Relaxed structures: P21 HfZrO4(102) [ferroelectric hafnia (210)] on I-42d CuGaS2(101)

1 cell of HfZrO4(102) on 2 of CuGaS2(101), with [010] along [010]; the film is strained by +4.9% and +3.2% in the plane and −2.4% along its normal. The learned potential PET-MAD placed the film on the substrate, for up to three pairs of terminations. DFT then relaxed up to 6 Å on each side of the interface, with the rest of the substrate held and the rest of the film rigid, and the same atoms of each slab alone.

The interface (20 Cu, 20 Ga, 16 Hf, 64 O, 40 S and 16 Zr atoms), relaxed in r2SCAN+rVV10:
176
Lattice="5.3055 0 0 0 11.7306 0 0 0 56" pbc="T T F"
S 3.659 1.563 7.149
S 1.006 7.428 7.149
Cu 5.232 0.267 7.703
Cu 2.58 6.132 7.703
Cu 5.001 2.854 8.355
Cu 2.348 8.719 8.355
S 4.074 4.95 8.655
S 1.421 10.816 8.655
Ga 2.738 0.956 9.106
Ga 0.085 6.821 9.106
S 1.361 2.685 9.812
S 4.013 8.55 9.812
Ga 2.645 4.486 10.401
Ga 5.298 10.351 10.401
S 3.971 0.38 10.986
S 1.318 6.245 10.986
Cu 0.001 2.138 11.563
Cu 2.654 8.004 11.563
S 3.982 3.899 12.162
S 1.329 9.764 12.162
Cu 0 5.665 12.754
Cu 2.653 11.53 12.754
S 1.326 1.565 13.343
S 3.979 7.43 13.343
Ga 2.653 3.332 13.937
Ga 0 9.197 13.937
S 1.324 5.098 14.528
S 3.977 10.964 14.528
Ga 0 0.999 15.12
Ga 2.653 6.865 15.12
S 3.979 2.767 15.713
S 1.326 8.632 15.713
Cu 0 4.532 16.303
Cu 2.653 10.397 16.303
S 1.329 0.433 16.894
S 3.982 6.298 16.894
Cu 2.653 2.199 17.485
Cu 0 8.065 17.485
S 1.326 3.964 18.075
S 3.979 9.83 18.075
Ga 2.653 5.732 18.669
Ga 0 11.597 18.669
S 3.977 1.633 19.26
S 1.324 7.498 19.26
Ga 0 3.399 19.852
Ga 2.653 9.264 19.852
S 3.979 5.166 20.445
S 1.326 11.032 20.445
Cu 2.653 1.066 21.034
Cu 0 6.931 21.034
S 1.329 2.832 21.626
S 3.982 8.698 21.626
Cu 2.653 4.599 22.217
Cu 0 10.464 22.217
S 3.979 0.499 22.807
S 1.326 6.364 22.807
Ga 0 2.266 23.4
Ga 2.653 8.131 23.4
S 3.977 4.032 23.992
S 1.324 9.898 23.992
Ga 5.296 5.81 24.564
Ga 2.66 11.67 24.563
S 1.317 1.675 25.19
S 3.979 7.571 25.181
Cu 2.659 3.429 25.769
Cu 0.008 9.335 25.803
S 1.357 5.236 26.293
S 3.958 11.121 26.339
Cu 2.695 6.973 26.974
Cu 0.123 1.073 27.063
S 4.035 2.844 27.504
S 1.302 8.682 27.602
Ga 5.29 4.67 28
Ga 2.439 10.628 27.999
S 3.93 6.309 28.777
S 1.391 0.647 28.96
Ga 5.094 8.154 29.285
Ga 2.913 2.32 29.411
S 4.062 10.152 29.477
S 1.465 4.119 29.653
O 3.926 2.351 31.051
O 5.163 8.126 31.206
Zr 0.246 3.742 31.836
Hf 3.682 9.65 31.899
O 4.511 5.395 32.173
O 4.774 11.437 32.155
O 1.745 5.314 32.403
O 2.288 11.181 32.364
O 2.292 8.428 32.627
Hf 0.733 7.032 32.69
Zr 3.433 1.208 32.761
O 1.469 2.41 32.781
O 4.308 3.165 33.61
O 4.714 9.311 33.63
Zr 0.777 10.952 33.704
Hf 3.289 5.119 33.826
O 4.669 6.781 34.227
O 4.768 0.699 34.447
O 2.047 6.781 34.543
O 2.145 0.799 34.569
Hf 0.809 2.449 34.84
O 1.52 4.306 34.858
Zr 3.379 8.435 35.076
O 1.7 9.704 35.123
O 4.178 4.894 35.815
Zr 0.675 6.121 35.952
O 4.292 10.275 36.106
Hf 3.465 0.443 36.198
O 4.752 2.215 36.463
O 2.112 2.292 36.647
O 4.768 7.757 36.642
O 2.109 7.85 36.828
Hf 0.801 9.6 37.1
O 1.581 11.518 37.118
Zr 3.441 3.859 37.391
O 1.578 5.066 37.418
O 4.228 0.369 38.139
Zr 0.786 1.572 38.166
O 4.235 5.645 38.438
Hf 3.452 7.558 38.458
O 4.759 9.316 38.731
O 4.768 3.143 38.912
O 2.112 9.408 38.918
O 2.109 3.235 39.099
Hf 0.801 4.986 39.371
O 1.581 6.903 39.389
O 1.578 0.451 39.689
Zr 3.441 10.975 39.662
O 4.228 7.485 40.41
Zr 0.786 8.688 40.437
O 4.235 1.031 40.709
Hf 3.452 2.944 40.729
O 4.759 4.702 41.002
O 2.112 4.794 41.188
O 4.768 10.259 41.183
O 2.109 10.351 41.37
Hf 0.801 0.371 41.642
O 1.581 2.289 41.66
Zr 3.441 6.36 41.933
O 1.578 7.567 41.959
O 4.228 2.87 42.681
Zr 0.786 4.074 42.708
O 4.235 8.147 42.98
Hf 3.452 10.06 42.999
O 4.759 0.087 43.273
O 2.112 0.179 43.459
O 4.768 5.645 43.454
O 2.109 5.737 43.641
Hf 0.823 7.52 43.919
O 1.578 9.41 43.921
Zr 3.319 1.836 44.181
O 1.494 2.982 44.288
Zr 0.704 11.225 44.919
O 4.27 9.973 44.973
Hf 3.54 5.561 45.238
O 4.166 3.599 45.263
O 4.837 7.228 45.543
O 4.661 1.096 45.633
O 2.203 7.28 45.761
O 1.956 1.09 45.9
Hf 0.551 2.739 46.297
O 1.819 4.717 46.374
O 1.797 10.236 46.403
Zr 3.528 8.81 46.572
O 4.39 5.412 47.246
Zr 0.901 6.709 47.407
Hf 3.204 0.823 47.521
O 4.479 10.868 47.561
O 4.361 2.484 47.849
O 1.795 2.551 47.924
O 4.965 8.303 47.917
Zr 2.918 4.212 48.034
O 2.167 8.389 48.131
Hf 0.95 10.049 48.16
O 1.75 5.591 48.844
O 2.03 11.564 48.811

The strained slab of P21 HfZrO4(102) [ferroelectric hafnia (210)] alone (16 Hf, 64 O and 16 Zr atoms), relaxed in r2SCAN+rVV10:
96
Lattice="5.3055 0 0 0 11.7306 0 0 0 30.72" pbc="T T F"
O 4.447 2.321 6.578
O 4.727 8.091 6.606
Hf 3.642 9.608 7.24
O 4.861 11.258 7.282
Zr 0.297 3.716 7.379
O 4.473 5.375 7.495
O 2.349 11.352 7.489
O 1.736 5.442 7.574
Hf 0.579 7.104 7.904
O 1.873 8.788 7.871
Zr 3.59 1.215 8.005
O 1.779 2.52 8.165
Zr 0.913 10.839 8.832
O 4.508 3.202 9.037
O 4.488 9.41 9.002
Hf 3.231 5.183 9.112
O 4.64 6.83 9.524
O 4.905 0.634 9.646
O 2.036 6.831 9.783
O 2.234 0.697 9.863
O 1.531 4.328 10.143
Hf 0.928 2.357 10.169
O 1.647 9.683 10.446
Zr 3.387 8.437 10.484
O 4.17 4.938 11.129
Zr 0.694 6.091 11.228
Hf 3.517 0.401 11.486
O 4.261 10.244 11.488
O 4.804 2.172 11.743
O 2.145 2.288 11.96
O 4.801 7.753 11.955
O 2.142 7.845 12.141
Hf 0.833 9.596 12.413
O 1.614 11.514 12.431
Zr 3.474 3.854 12.705
O 1.611 5.061 12.731
O 4.261 0.364 13.452
Zr 0.819 1.568 13.479
O 4.268 5.641 13.751
Hf 3.485 7.554 13.771
O 4.792 9.312 14.045
O 4.801 3.139 14.226
O 2.145 9.404 14.231
O 2.142 3.231 14.412
Hf 0.833 4.982 14.684
O 1.614 6.899 14.702
O 1.611 0.447 15.002
Zr 3.474 10.97 14.976
O 4.261 7.481 15.723
Zr 0.819 8.684 15.75
O 4.268 1.027 16.022
Hf 3.485 2.94 16.042
O 4.792 4.697 16.315
O 2.145 4.789 16.502
O 4.801 10.255 16.497
O 2.142 10.347 16.683
Hf 0.833 0.367 16.955
O 1.614 2.285 16.973
Zr 3.474 6.356 17.246
O 1.611 7.563 17.273
O 4.261 2.866 17.994
Zr 0.819 4.069 18.021
O 4.268 8.143 18.293
Hf 3.485 10.056 18.313
O 4.792 0.083 18.586
O 2.145 0.175 18.773
O 4.801 5.64 18.767
O 2.142 5.733 18.954
Hf 0.855 7.516 19.232
O 1.611 9.406 19.234
Zr 3.352 1.832 19.495
O 1.527 2.978 19.601
Zr 0.737 11.221 20.232
O 4.303 9.969 20.287
O 4.199 3.595 20.577
Hf 3.573 5.556 20.552
O 4.694 1.092 20.946
O 4.87 7.224 20.857
O 2.236 7.276 21.074
O 1.989 1.085 21.213
Hf 0.584 2.735 21.61
O 1.852 4.712 21.687
O 1.83 10.232 21.716
Zr 3.561 8.805 21.886
O 4.423 5.408 22.559
Zr 0.934 6.705 22.721
Hf 3.237 0.819 22.835
O 4.512 10.864 22.874
O 1.828 2.547 23.237
O 4.393 2.48 23.162
O 4.998 8.298 23.23
Zr 2.951 4.208 23.348
O 2.2 8.385 23.444
Hf 0.983 10.044 23.473
O 2.063 11.56 24.124
O 1.783 5.587 24.158

The interface (20 Cu, 20 Ga, 16 Hf, 64 O, 40 S and 16 Zr atoms), relaxed in r2SCAN+rVV10:
176
Lattice="5.3055 0 0 0 11.7306 0 0 0 56" pbc="T T F"
S 3.98 5.031 7.153
S 1.327 10.896 7.153
S 1.266 2.735 8.14
S 3.919 8.601 8.14
Ga 2.272 0.771 8.278
Ga 4.925 6.636 8.278
Ga 2.645 4.394 8.832
Ga 5.298 10.259 8.832
S 4.054 0.371 9.561
S 1.401 6.236 9.561
Cu 0.099 2.175 10.021
Cu 2.752 8.04 10.021
S 3.967 3.873 10.663
S 1.314 9.738 10.663
Cu 5.272 5.646 11.244
Cu 2.62 11.511 11.244
S 1.327 1.569 11.856
S 3.98 7.435 11.856
Ga 2.653 3.332 12.445
Ga 0 9.197 12.445
S 1.324 5.098 13.036
S 3.977 10.964 13.036
Ga 0 0.999 13.628
Ga 2.653 6.865 13.628
S 3.979 2.767 14.222
S 1.326 8.632 14.222
Cu 0 4.532 14.811
Cu 2.653 10.397 14.811
S 1.329 0.433 15.402
S 3.982 6.298 15.402
Cu 2.653 2.199 15.994
Cu 0 8.065 15.994
S 1.326 3.964 16.583
S 3.979 9.83 16.583
Ga 2.653 5.732 17.177
Ga 0 11.597 17.177
S 3.977 1.633 17.768
S 1.324 7.498 17.768
Ga 0 3.399 18.36
Ga 2.653 9.264 18.36
S 3.979 5.166 18.953
S 1.326 11.032 18.953
Cu 2.653 1.066 19.543
Cu 0 6.931 19.543
S 1.329 2.832 20.134
S 3.982 8.698 20.134
Cu 2.653 4.599 20.726
Cu 0 10.464 20.726
S 3.979 0.499 21.315
S 1.326 6.364 21.315
Ga 0 2.266 21.909
Ga 2.653 8.131 21.909
S 3.977 4.032 22.5
S 1.324 9.898 22.5
Ga 0 5.798 23.092
Ga 2.653 11.664 23.092
S 1.326 1.701 23.685
S 3.979 7.566 23.685
Cu 2.653 3.466 24.274
Cu 0 9.331 24.274
S 1.333 5.242 24.879
S 3.997 11.093 24.854
Cu 0.009 1.125 25.459
Cu 2.692 6.981 25.505
S 4.026 2.921 26.001
S 1.312 8.749 26.019
Ga 2.653 10.5 26.605
Ga 0.029 4.669 26.675
S 1.436 0.606 27.165
S 3.941 6.37 27.346
Ga 2.754 2.381 27.802
Ga 5.229 8.196 27.768
S 1.389 4.101 28.446
S 3.934 9.973 28.429
Cu 5.157 0.065 28.55
Cu 2.519 5.955 29.096
S 4.085 1.755 29.517
S 1.306 7.846 29.469
Cu 2.247 9.826 29.946
Cu 0.617 2.882 30.135
O 2.406 5.559 31.241
O 1.929 11.23 31.257
Hf 3.05 1.116 31.792
O 1.612 2.639 31.8
Zr 1.095 7.046 31.917
O 2.23 8.659 32.26
O 4.947 8.669 32.341
O 4.203 2.844 32.396
O 4.745 0.245 32.554
Hf 0.728 10.352 32.66
Zr 3.24 4.613 32.767
O 5.027 5.778 32.814
O 2.153 0.919 33.645
Zr 0.514 2.369 33.573
O 2.268 6.484 33.704
Hf 3.426 8.423 33.879
O 1.88 3.892 34.281
O 2.015 10.094 34.26
O 4.634 10.105 34.506
O 4.561 4.047 34.61
Hf 0.556 5.683 34.858
O 5.166 7.594 34.869
Zr 3.288 0.012 35.138
O 5.034 1.236 35.145
O 2.519 8.199 35.851
Zr 0.689 9.411 35.949
O 2.439 1.805 36.16
Hf 3.241 3.689 36.186
O 1.939 5.433 36.433
O 4.586 5.568 36.666
O 1.93 11.033 36.661
O 4.589 11.126 36.847
Hf 0.592 1.146 37.119
O 5.117 3.063 37.137
Zr 3.257 7.135 37.41
O 5.12 8.342 37.437
O 2.47 3.645 38.158
Zr 0.606 4.848 38.185
O 2.463 8.921 38.457
Hf 3.246 10.834 38.477
O 1.939 0.862 38.75
O 4.586 0.953 38.937
O 1.93 6.419 38.931
O 4.589 6.511 39.118
Hf 0.592 8.262 39.39
O 5.117 10.179 39.408
Zr 3.257 2.52 39.681
O 5.12 3.727 39.708
O 2.47 10.761 40.429
Zr 0.606 0.234 40.456
O 2.463 4.307 40.728
Hf 3.246 6.22 40.748
O 1.939 7.978 41.021
O 1.93 1.804 41.202
O 4.586 8.07 41.207
O 4.589 1.897 41.389
Hf 0.592 3.647 41.661
O 5.117 5.565 41.678
Zr 3.257 9.636 41.952
O 5.12 10.843 41.978
O 2.47 6.147 42.7
Zr 0.606 7.35 42.727
Hf 3.246 1.606 43.018
O 2.463 11.423 42.998
O 1.939 3.363 43.292
O 4.586 3.455 43.478
O 1.93 8.921 43.473
O 4.589 9.013 43.659
O 5.12 0.955 43.94
Hf 0.57 10.796 43.938
Zr 3.379 5.112 44.2
O 5.203 6.258 44.307
Zr 0.689 2.77 44.938
O 2.428 1.518 44.992
O 2.532 6.876 45.282
Hf 3.158 8.837 45.257
O 1.861 10.504 45.562
O 2.037 4.372 45.651
O 4.495 10.556 45.78
O 4.742 4.366 45.919
Hf 0.842 6.015 46.316
O 4.901 1.781 46.422
O 4.879 7.993 46.392
Zr 3.17 0.355 46.591
O 2.308 8.688 47.265
Zr 0.491 9.985 47.426
Hf 3.494 4.099 47.54
O 2.219 2.414 47.58
O 2.337 5.76 47.868
O 4.903 5.827 47.943
O 1.733 11.579 47.936
Zr 3.78 7.488 48.053
O 4.531 11.665 48.15
Hf 0.442 1.594 48.179
O 4.668 3.109 48.83
O 4.948 8.867 48.863
